Relaxed structures from a DFT study of one P atom on free-standing monolayer h-BN with a single B vacancy

They can include metastable forms, forms that only their symmetry keeps from distorting, and reference structures, such as a clean host or a free molecule. Many lattices were held, and may come from another functional. Learned potentials proposed many of the starting structures, and made any amorphous part.

A sheet (35 B, 36 N and 1 P atoms), relaxed in r2SCAN+rVV10:
72
Lattice="14.9898 0 0 -7.4949 12.9816 0 0 0 14" pbc="T T F"
B -1.251 6.49 6.337
B 1.248 6.49 6.34
N -1.252 7.933 6.303
N 1.248 7.933 6.305
B -2.501 8.655 6.336
B -0.002 8.655 6.299
B 2.497 8.654 6.338
N -0.002 10.098 6.303
B -1.251 10.819 6.336
B 1.248 10.819 6.337
B 4.998 0.001 6.447
B 7.493 0.001 6.376
B 9.988 0.001 6.445
N 7.493 1.443 6.406
B 6.244 2.164 6.437
B 8.742 2.164 6.436
N 6.244 3.606 6.436
N 8.742 3.606 6.435
B 2.499 4.329 6.449
B 4.995 4.327 6.439
B 7.493 4.327 6.43
B 9.991 4.327 6.436
B 12.487 4.329 6.445
N -2.501 5.769 6.367
N -0.002 5.769 6.358
N 2.497 5.769 6.371
N 4.995 5.769 6.409
N 7.493 5.77 6.435
N 9.991 5.77 6.405
B 3.747 6.49 6.379
B 6.244 6.491 6.437
B 8.742 6.491 6.435
B 11.24 6.49 6.375
N -3.75 7.933 6.366
N 3.746 7.933 6.369
B 4.994 8.651 6.445
B 9.992 8.652 6.444
N -2.501 10.098 6.355
N 2.497 10.097 6.356
N -1.251 12.262 6.367
N 1.247 12.262 6.367
N 4.995 1.443 6.485
N 9.991 1.443 6.482
N -1.254 3.611 6.503
N 1.25 3.611 6.506
N 3.746 3.606 6.486
N 11.24 3.606 6.482
B -0.002 4.329 6.454
N 6.245 7.933 6.482
N 8.742 7.933 6.481
N -4.996 10.092 6.501
N 4.992 10.092 6.5
B -3.748 10.817 6.452
B 3.744 10.817 6.451
N -3.744 12.261 6.504
N 3.74 12.261 6.501
B 3.747 2.165 6.567
B 11.239 2.165 6.563
B 7.493 8.653 6.562
N 2.502 1.446 6.728
N 12.484 1.446 6.725
B -1.258 2.185 6.712
B 1.255 2.185 6.714
N 7.493 10.09 6.724
B -6.233 10.801 6.71
B 6.229 10.801 6.708
B -4.976 12.978 6.712
B 4.973 12.978 6.71
N -0.002 1.509 6.906
N -6.19 12.227 6.905
N 6.186 12.227 6.902
P 14.987 -0.001 7.701
